Relaxed surfaces of HgCd16Mg7Zn8O32 (C2/m)

Miller indices refer to the conventional cell with roughly a = 12.7 Å, b = 12.7 Å, c = 9.0 Å, beta = 90.0°. A slab's termination, or an adsorbate's site, needn't be the most stable one. Unless it was free, the lattice is the bulk crystal's, which may come from another functional.

A (110) slab (32 Cd, 2 Hg, 14 Mg, 64 O and 16 Zn atoms), relaxed in r2SCAN with the first 64 atoms held:
128
Lattice="9.0111 0 0 -0.02 9.0125 0 0 0 30.3645" pbc="T T F"
O 6.844 0.085 11.724
O 8.924 2.142 11.748
O 2.366 4.586 11.74
O 4.402 6.686 11.727
Mg 0.002 0.01 11.818
Cd 4.508 0.01 11.818
Cd 2.254 2.26 11.827
Zn 6.756 2.264 11.82
Cd -0.008 4.516 11.818
Mg 4.498 4.516 11.818
Zn 2.24 6.768 11.817
Cd 6.742 6.772 11.81
O 4.594 2.346 11.909
O 6.63 4.446 11.897
O 0.072 6.89 11.889
O 2.152 8.947 11.913
O 6.687 2.368 14.004
O 4.575 4.442 13.951
Mg 6.71 4.523 14.032
O 8.879 4.617 14.001
O 2.147 6.849 14.002
Zn 8.986 6.812 14.025
O 0.073 8.959 13.953
Mg 2.255 0.005 14.07
Cd 6.756 0.014 14.068
Cd -0.003 2.254 14.067
Zn 4.503 2.259 14.072
Cd 2.253 4.511 14.062
O 6.809 6.683 14.135
Cd 4.483 6.767 14.067
O 4.412 0.08 14.154
O 2.318 2.173 14.163
O 2.371 0.059 16.233
O 4.43 2.132 16.239
O 6.678 4.612 16.201
O 8.875 6.828 16.203
Cd 0 0 16.324
Mg 4.506 0 16.324
Zn 2.294 2.206 16.335
Cd 6.749 2.249 16.325
Hg -0.01 4.506 16.324
Cd 4.496 4.506 16.324
Cd 2.242 6.764 16.323
Zn 6.697 6.806 16.312
O 0.116 2.185 16.445
O 2.313 4.401 16.447
O 4.561 6.88 16.409
O 6.62 8.953 16.415
O 2.183 2.329 18.513
O 6.673 6.839 18.484
O 4.579 8.933 18.494
Zn 0.005 2.201 18.623
Cd 4.508 2.245 18.581
O 6.845 2.163 18.646
O 0.112 4.396 18.647
Mg 2.281 4.49 18.616
Cd 6.738 4.501 18.586
O 2.304 6.645 18.644
Zn 4.488 6.753 18.576
Cd 8.994 6.759 18.581
Cd 2.235 8.998 18.58
Mg 6.736 9.008 18.577
O 8.918 0.054 18.695
O 4.416 4.571 18.697
Hg 8.995 4.518 7.056
O 6.713 4.339 7.2
O 8.632 6.838 7.205
Cd 0.028 0.004 7.254
O 4.25 2.126 7.294
Cd 6.753 2.185 7.255
Cd 4.505 4.503 7.259
Cd 2.321 6.746 7.278
O 2.366 8.912 7.3
O 6.604 0.053 7.448
O 0.264 2.186 7.35
O 2.269 4.549 7.394
O 4.672 6.85 7.399
Zn 2.267 2.248 7.477
Zn 6.655 6.984 7.463
Mg 4.465 9.01 7.491
O 2.166 2.377 9.537
Cd 6.77 4.506 9.546
Cd -0.007 6.756 9.536
O 6.662 6.875 9.524
O 4.58 8.945 9.528
Mg 6.785 0.055 9.612
O 6.862 2.176 9.643
Zn -0.002 2.254 9.586
Cd 4.528 2.283 9.584
O 0.099 4.422 9.584
Mg 2.252 4.535 9.601
O 4.415 4.592 9.647
O 2.31 6.656 9.642
Zn 4.485 6.735 9.594
Cd 2.214 9 9.603
O 8.92 0.076 9.651
O 6.845 0.063 20.742
O 4.402 6.654 20.735
Mg 8.994 0.014 20.81
O 8.914 2.124 20.77
Zn 6.764 2.22 20.828
Cd 2.232 2.252 20.839
Mg 4.487 4.529 20.813
O 2.357 4.572 20.772
Zn 2.243 6.719 20.826
Cd 6.729 6.757 20.828
Cd 4.493 8.989 20.819
O 4.594 2.352 20.867
O 6.649 4.416 20.907
Cd 0.004 4.482 20.889
O 0.071 6.866 20.872
O 2.138 8.915 20.895
Zn 4.522 2.352 22.933
Zn 0.006 6.88 22.94
Mg 2.254 8.962 22.938
O 0.108 0.005 22.985
O 6.539 2.282 23.021
O 4.605 4.52 22.987
Mg 6.76 4.457 22.952
O 2.026 6.79 23.019
O 2.521 2.139 23.126
Cd 2.218 4.486 23.135
O 7.015 6.65 23.122
Cd 4.463 6.69 23.139
O 4.376 8.855 23.122
Cd 6.701 8.993 23.115
Cd 8.977 2.171 23.161
O 8.891 4.336 23.159

A (010) slab (32 Cd, 2 Hg, 14 Mg, 64 O and 16 Zn atoms), relaxed in r2SCAN with the first 80 atoms held:
128
Lattice="9.0126 0 0 0.0399 12.7401 0 0 0 30.3885" pbc="T T F"
Cd 0 0 12.008
Mg 4.506 0 12.008
O 6.676 0.128 12.008
Mg 4.505 3.13 12.008
O 6.66 3.09 12.008
Cd 9.013 3.18 12.008
O 2.344 3.275 12.008
O 2.205 6.199 12.008
Cd 0.02 6.37 12.008
Hg 4.526 6.37 12.008
O 6.848 6.541 12.008
O 6.708 9.465 12.008
Cd 0.039 9.56 12.008
Mg 4.548 9.61 12.008
O 2.393 9.65 12.008
O 2.376 12.612 12.008
O 4.581 1.563 13.46
O 4.471 11.177 13.46
Cd 2.255 1.584 13.604
Zn 6.763 1.594 13.6
O 4.415 4.641 13.563
Zn 2.221 4.737 13.625
Cd 6.779 4.775 13.604
Cd 2.274 7.965 13.604
Zn 6.832 8.003 13.625
O 4.637 8.099 13.563
Zn 2.289 11.146 13.6
Cd 6.797 11.157 13.604
O 8.942 1.584 13.726
O 0.074 4.758 13.749
O 8.979 7.982 13.749
O 0.11 11.156 13.726
Mg 0 0 15.193
Cd 4.506 0 15.181
O 6.845 0.114 15.211
O 6.89 3.075 15.184
Mg 0.01 3.185 15.194
Cd 4.516 3.185 15.194
O 2.142 3.295 15.205
O 2.188 6.256 15.178
Mg 0.02 6.37 15.195
Cd 4.526 6.37 15.207
O 6.864 6.484 15.178
O 6.91 9.445 15.205
Mg 0.03 9.555 15.194
Cd 4.536 9.555 15.194
O 2.162 9.665 15.184
O 2.208 12.626 15.211
O 8.959 1.612 16.639
O 0.094 11.128 16.639
O 0.09 4.786 16.662
O 8.962 7.954 16.662
Cd 2.254 1.595 16.784
Zn 6.812 1.633 16.763
O 4.617 1.729 16.825
Zn 2.269 4.776 16.788
Cd 6.777 4.786 16.784
Cd 2.275 7.954 16.784
Zn 6.783 7.964 16.788
O 4.435 11.011 16.825
Zn 2.241 11.107 16.763
Cd 6.799 11.145 16.784
O 4.451 4.807 16.928
O 4.601 7.933 16.928
Cd 0 0 18.381
Hg 4.506 0 18.381
O 6.828 0.171 18.381
O 6.688 3.095 18.381
Cd 0.019 3.19 18.381
Mg 4.528 3.24 18.381
O 2.373 3.28 18.381
O 2.356 6.242 18.381
Cd 0.02 6.37 18.381
Mg 4.526 6.37 18.381
O 6.696 6.499 18.381
Mg 4.525 9.5 18.381
O 6.68 9.46 18.381
O 2.364 9.645 18.381
Cd 9.033 9.55 18.381
O 2.225 12.569 18.381
Cd 2.163 1.51 7.367
O 4.284 1.496 7.382
O 0.045 1.532 7.599
Zn 7.11 1.52 7.768
Cd 4.494 3.154 8.796
O 6.872 3.087 8.863
Cd 4.534 12.609 8.851
O 6.925 12.695 8.851
Mg 0.042 3.119 9.021
O 2.104 3.337 8.984
O 2.15 12.483 9.01
Mg 0.087 12.703 9.043
O 9.017 4.734 10.333
Cd 2.301 1.556 10.418
O 8.898 1.566 10.376
Cd 6.753 4.818 10.38
O 0.066 11.111 10.374
Cd 6.789 11.055 10.398
O 4.464 4.634 10.458
Zn 2.254 4.671 10.519
O 4.505 11.114 10.543
O 4.599 1.548 10.582
Zn 6.7 1.586 10.55
Zn 2.329 11.153 10.557
O 4.485 4.744 19.845
Zn 2.309 4.783 19.832
O 4.619 7.918 19.807
Zn 6.72 7.956 19.838
Zn 2.274 11.041 19.87
O 4.484 11.004 19.931
O 0.046 4.741 20.015
Cd 6.769 4.685 19.99
Cd 2.321 7.926 19.97
O 8.918 7.936 20.012
Cd 6.773 11.188 20.008
O 9.037 11.104 20.055
Mg 0.067 6.333 21.346
O 2.13 6.113 21.378
Mg 0.062 9.489 21.368
O 2.124 9.707 21.405
Cd 4.514 6.239 21.537
O 6.905 6.325 21.537
O 6.892 9.457 21.525
Cd 4.513 9.524 21.593
Zn 7.13 7.89 22.621
O 0.065 7.902 22.789
Cd 2.183 7.88 23.022
O 4.304 7.866 23.007

A (001) slab (32 Cd, 2 Hg, 14 Mg, 64 O and 16 Zn atoms), relaxed in r2SCAN with the first 64 atoms held:
128
Lattice="9.0111 0 0 -0.0048 9.0111 0 0 0 30.3667" pbc="T T F"
O 6.64 0.091 11.743
O 4.599 2.17 11.726
O 2.167 4.6 11.726
O 0.088 6.64 11.743
Cd 0 0 11.802
Mg 4.506 0 11.802
Cd 2.255 2.256 11.792
Mg 6.756 2.253 11.802
Mg -0.002 4.506 11.802
Cd 4.503 4.506 11.802
Mg 2.25 6.758 11.802
Cd 6.751 6.755 11.811
O 8.918 2.371 11.861
O 6.839 4.411 11.877
O 4.407 6.841 11.877
O 2.366 8.92 11.861
O 8.919 4.43 13.934
O 4.426 8.921 13.934
Zn 2.294 0.007 14.008
O 0.116 0.116 13.987
Zn 0.005 2.294 14.008
O 6.845 2.317 13.97
O 2.314 6.846 13.97
O 2.183 2.184 14.136
Cd 4.508 2.252 14.052
Cd 2.249 4.509 14.052
Zn 6.751 4.502 14.056
O 4.589 4.591 14.138
Cd 9.003 6.749 14.051
Zn 4.498 6.754 14.056
Cd 6.744 9.007 14.051
O 6.682 6.686 14.164
O 2.313 0.113 16.203
O 0.112 2.313 16.203
O 6.625 4.574 16.238
O 4.571 6.628 16.238
Mg 2.281 2.282 16.297
Cd 6.738 2.252 16.308
Mg 4.493 4.496 16.308
Cd 8.999 4.496 16.308
Cd 2.248 6.739 16.308
Mg 6.706 6.709 16.319
Cd 4.491 9.001 16.308
Hg 8.996 9.001 16.308
O 4.416 2.363 16.378
O 2.361 4.417 16.378
O 8.874 6.678 16.413
O 6.673 8.878 16.413
O 2.304 2.305 18.452
O 4.398 4.4 18.478
O 6.804 6.807 18.48
O 6.673 2.145 18.646
Zn 4.488 2.237 18.56
Cd 8.994 2.242 18.565
Zn 2.235 4.489 18.56
Cd 6.737 4.482 18.564
O 2.142 6.674 18.646
Cd 4.478 6.739 18.564
Zn 8.981 6.697 18.608
O 8.87 8.875 18.629
Cd 2.237 8.995 18.565
Zn 6.692 8.984 18.608
O 4.561 0.07 18.682
O 0.067 4.561 18.682
Hg 9.005 9.01 7.037
O 2.314 0.135 7.21
O 0.134 2.314 7.21
Cd 4.523 0.018 7.252
Cd 6.727 2.274 7.29
Cd 0.016 4.523 7.252
O 6.637 4.596 7.289
O 4.592 6.639 7.289
Cd 2.27 6.729 7.29
O 8.91 6.72 7.339
O 6.715 8.914 7.339
O 4.441 2.373 7.393
O 2.371 4.443 7.393
Mg 2.338 2.339 7.453
Mg 4.494 4.497 7.479
Mg 6.739 6.743 7.462
Cd 9.005 2.238 9.539
O 2.331 2.332 9.485
O 4.419 4.421 9.517
O 6.847 6.851 9.495
Cd 2.233 9.006 9.539
Zn 6.754 0.009 9.576
O 4.586 0.088 9.644
Zn 4.529 2.226 9.571
O 6.691 2.154 9.637
Zn 2.223 4.53 9.571
Cd 6.779 4.492 9.576
O 0.086 4.586 9.644
O 2.15 6.692 9.637
Zn 0.006 6.754 9.576
Cd 4.489 6.781 9.576
O 8.9 8.904 9.569
O 4.582 2.146 20.742
O 2.143 4.583 20.742
O 6.625 0.079 20.773
Mg 6.713 2.205 20.794
Cd 2.251 2.252 20.8
Cd 4.474 4.476 20.809
Mg 9.003 4.49 20.81
O 0.076 6.625 20.773
Mg 2.201 6.714 20.794
Cd 6.754 6.757 20.817
Mg 4.485 9.005 20.81
O 8.893 2.34 20.858
O 6.84 4.381 20.85
O 4.377 6.842 20.85
O 2.336 8.895 20.858
Cd 8.97 8.975 20.878
Zn 8.981 2.281 22.928
Zn 6.779 4.462 22.917
Zn 4.459 6.781 22.917
Zn 2.276 8.982 22.928
O 6.741 2.241 22.963
O 8.836 4.328 22.981
O 2.237 6.742 22.963
O 4.324 8.838 22.981
Cd 6.734 0.019 23.147
O 0.255 0.255 23.126
Cd 4.523 2.248 23.128
O 2.321 2.322 23.111
Cd 2.246 4.524 23.128
O 4.75 4.753 23.094
Cd 0.015 6.734 23.147
O 6.824 6.828 23.122

A (11-2) slab (48 Cd, 3 Hg, 21 Mg, 96 O and 24 Zn atoms), relaxed in r2SCAN with the first 98 atoms held:
192
Lattice="9.0111 0 0 -0.0296 20.1321 0 0 0 29.6042" pbc="T T F"
O 8.894 4.019 12.103
O 6.688 9.023 12.111
O 2.173 19.113 12.127
O 4.591 3.896 12.237
Cd 2.268 4.027 12.224
Mg 6.726 4.005 12.201
Cd -0.002 9.073 12.226
Zn 4.503 9.067 12.229
O 0.083 13.969 12.228
Mg 2.245 14.1 12.228
Cd 6.746 14.102 12.218
O 4.402 14.209 12.198
Cd 4.498 19.136 12.233
Zn -0.004 19.154 12.291
O 6.835 19.158 12.335
O 2.319 9.079 12.356
O 6.693 5.986 13.087
O 2.362 16.06 13.143
Cd 2.269 1.023 13.243
Zn 6.771 1.018 13.236
O 4.609 1.135 13.203
Hg 0.005 6.049 13.237
Cd 4.511 6.049 13.237
Zn 2.25 11.08 13.237
Cd 6.752 11.076 13.23
O 0.083 11.199 13.16
Cd -0.01 16.115 13.237
Mg 4.496 16.115 13.237
O 8.939 0.899 13.314
O 4.413 10.964 13.271
O 6.63 16.171 13.33
O 2.328 6.112 13.386
O 6.702 3.019 14.117
O 2.157 13.073 14.138
Cd 0.012 3.025 14.247
Zn 4.518 3.032 14.244
Cd 6.753 8.072 14.249
O 4.431 8.203 14.237
Zn -0.015 13.076 14.183
Cd 4.493 13.095 14.241
Mg 6.747 18.13 14.246
O 8.909 18.262 14.246
Mg 2.296 8.094 14.273
O 6.819 13.118 14.346
O 4.589 18.022 14.275
Cd 2.245 18.129 14.255
O 2.333 3.075 14.362
O 0.127 8.079 14.371
O 8.885 15.033 15.139
O 6.829 20.093 15.144
O 2.376 10.039 15.156
Cd 2.252 15.112 15.25
Zn 6.707 15.122 15.207
O 4.571 15.241 15.183
Mg 0.018 0.012 15.254
Cd 4.523 0.012 15.254
O 4.446 4.915 15.324
Zn 2.309 5.035 15.301
Cd 6.764 5.044 15.258
Cd 0.003 10.078 15.254
Mg 4.508 10.078 15.254
O 2.187 0.063 15.363
O 0.131 5.123 15.369
O 6.641 10.117 15.351
O 8.89 12.077 16.137
O 6.683 17.081 16.145
O 4.427 2.134 16.232
O 2.198 7.038 16.161
Mg 6.721 12.063 16.235
O 0.108 1.894 16.262
Mg 2.27 2.026 16.262
Cd 6.771 2.027 16.252
Zn 0.021 7.08 16.325
Cd 4.523 7.062 16.267
O 4.586 11.954 16.271
Cd 2.263 12.084 16.258
Cd -0.007 17.131 16.26
Zn 4.498 17.125 16.263
O 6.86 7.084 16.369
O 2.315 17.137 16.39
O 6.689 14.044 17.121
O 2.386 3.985 17.177
O 4.604 9.192 17.237
O 0.078 19.257 17.194
Cd 0.015 4.041 17.271
Mg 4.521 4.041 17.271
O 8.934 8.957 17.348
Cd 2.264 9.08 17.277
Zn 6.766 9.076 17.27
Hg 0 14.107 17.271
Cd 4.506 14.107 17.271
O 4.408 19.022 17.305
Zn 2.245 19.138 17.271
Cd 6.747 19.134 17.264
O 6.655 4.096 17.364
O 2.323 14.17 17.42
O 2.182 0.998 18.172
O 6.697 11.077 18.151
Cd 6.726 9.297 7.304
O 8.937 9.423 7.35
O 4.487 9.22 7.418
Zn 2.467 9.343 7.579
O 2.19 11.183 8.153
Cd 4.542 11.338 8.19
Zn 8.965 11.149 8.383
O 6.783 11.311 8.422
Hg 0.032 18.319 9.015
O 2.419 8.146 9.134
Cd 8.986 8.135 9.114
O 6.841 18.404 9.143
Cd 2.219 13.218 9.156
O 4.5 13.329 9.224
Cd 4.457 18.353 9.219
O 6.628 8.236 9.334
Mg 4.56 8.311 9.33
O 8.977 12.992 9.262
Zn 6.823 13.09 9.347
O 2.185 18.378 9.33
O 6.713 14.959 10.093
Cd -0.001 15.095 10.154
O 4.392 0.174 10.264
Cd 6.813 0.181 10.257
O 4.608 10.085 10.314
Cd 2.24 10.175 10.312
Mg 6.761 10.172 10.257
O 8.907 10.263 10.27
Zn 4.453 15.035 10.304
O 0.156 0.105 10.402
Mg 2.244 0.054 10.397
O 2.281 15.136 10.35
O 8.929 7.108 11.033
O 4.443 16.967 11.03
O 4.558 7.265 11.141
Zn 6.684 7.284 11.133
Zn 2.207 17.085 11.074
Cd 6.782 17.115 11.083
O 2.42 2.007 11.178
Cd 0.009 2.082 11.187
Cd 2.274 7.095 11.157
O 6.86 12.044 11.185
Cd 4.486 12.119 11.243
O 0.087 17.151 11.228
O 6.629 2.113 11.302
Mg 0.024 12.121 11.26
Mg 4.528 2.026 11.368
O 2.162 12.177 11.36
O 4.637 5.947 18.232
Cd 2.241 6.011 18.233
O 8.908 6.155 18.244
Zn 4.561 10.958 18.203
Mg 2.325 16.175 18.177
O 4.436 16.218 18.229
Mg 6.799 6.065 18.251
Cd 8.982 11.113 18.309
Cd 6.721 16.058 18.262
Zn 0.038 1.029 18.408
Cd 4.505 1.087 18.411
O 2.244 11.052 18.355
O 0.119 16.105 18.359
O 6.829 1.172 18.586
O 6.86 7.994 19.128
O 2.365 17.998 19.137
Mg 4.462 18.099 19.11
O 4.551 3.249 19.25
Zn 6.767 3.168 19.189
Cd 4.565 8.031 19.243
Mg 8.961 7.999 19.185
O 8.982 2.973 19.27
Cd 2.271 3.059 19.334
O 2.129 8.043 19.301
Cd 0.03 18.058 19.304
O 6.621 18.103 19.288
O 6.741 4.985 20.14
Zn 4.589 5.055 20.128
Mg 2.296 9.952 20.09
O 4.357 10.183 20.07
Mg 6.712 19.929 20.063
Cd 6.745 10.108 20.235
O 4.549 19.841 20.206
Cd 2.266 19.943 20.214
O 8.947 20.032 20.179
O 0.12 9.948 20.264
Cd 9.002 4.983 20.355
O 2.251 5.094 20.371
Zn 2.37 6.976 21.077
O 4.431 6.767 21.177
O 0.012 7.083 21.197
Cd 6.742 6.992 21.31
Zn 0.364 8.85 21.828
O 2.311 8.881 21.967
Cd 4.432 9.009 22.171
O 6.537 9.038 22.151
